Orthorhombic Mg6TaNbN6 from first principles

Mg6TaNbN6 was modelled from Ca3TaN3 (Cmcm; itself a constructed crystal) by replacing Ca by Mg, then replacing 50% of the Ta by Nb in an ordered pattern.

How was it computed?
VASP relaxed the cell in PBEsol, with PBE PAW potentials (N, Mg, Nb_sv, Ta_pv), a 520 eV cutoff, Gaussian smearing of 0.02 eV. That geometry also served for Hartree-Fock+SOC (our DFT code). A copy was also relaxed with LDA+SOC (our DFT code).

Computing times, on virtual CPUs of a shared AMD EPYC server
Method | k-points | One run
PBEsol (VASP) | 4×4×5 | not given
LDA+SOC (our DFT code) | 4×4×5 | 55 s on 1 CPU
r2SCAN (our DFT code) | 4×4×5 | 26 s on 1 CPU
HSE06 (our DFT code) | 2×2×3 | 41 s on 1 CPU
Hartree-Fock+SOC (our DFT code) | 2×2×3 | 7.4 min on 2 CPUs
PBEsol+DMFT (w2dynamics) | 8×6×6 | not given
One run is the wall time to compute the 14-atom cell from scratch, at fixed geometry with those k-points, plus any analysis of its bands, orbitals and charges, which differs between methods. DMFT's k-points and times are for primitive cells, which can have fewer atoms, and one run covers its bands and all the iterations of its loop.

Hartree-Fock is exact exchange with no correlation, and so no screening. Hartree-Fock typically makes a semiconductor's gap 5.9 eV too wide.

Where are the atoms?
The crystal is orthorhombic, Amm2 (No. 38), with a = 4.443 Å, b = 7.844 Å, c = 10.418 Å. Its sites are N 2a (0, 0, 0.1196), 2b (1/2, 0, 0.8804), 4d (0, 0.216, 0.3932), 4e (1/2, 0.284, 0.1066); Mg 2a (0, 0, 0.8970), 2b (1/2, 0, 0.1031), 4d (0, 0.275, 0.0973), 4e (1/2, 0.224, 0.4028); Nb 2a (0, 0, 0.3073); Ta 2b (1/2, 0, 0.6926). Ta has 3 N at 1.92 to 1.96 Å; Nb has 3 N at 1.91 to 1.96 Å.

What does the calculation predict?
Band gap (eV): PBEsol gives 0.00, Hartree-Fock+SOC gives 0.83, LDA+SOC gives 0.00
Formation energy (eV/atom): PBEsol gives −0.876, LDA+SOC gives −1.002
Volume per atom (Å³): PBEsol gives 12.97, LDA+SOC gives 12.60

It has no band gap in PBEsol. VdW-DF2 in the program VASP has no result, as it relaxes the crystal to another structure. Dynamical mean-field theory (PBEsol+DMFT in w2dynamics; U = 3.1 eV and J = 0.48 eV on Nb d; a static U of 6 eV on N p) describes the paramagnet at 600 K. Such results depend on U and J, and some true Mott insulators stay metals. The paramagnet is a semimetal, or has a gap too narrow to survive at this temperature. It has no large unscreened d moment.

What is known of its stability?
At 0 K, PBEsol finds a vibration that is very soft or unstable, though r2SCAN in our DFT code finds no imaginary vibration at the zone centre.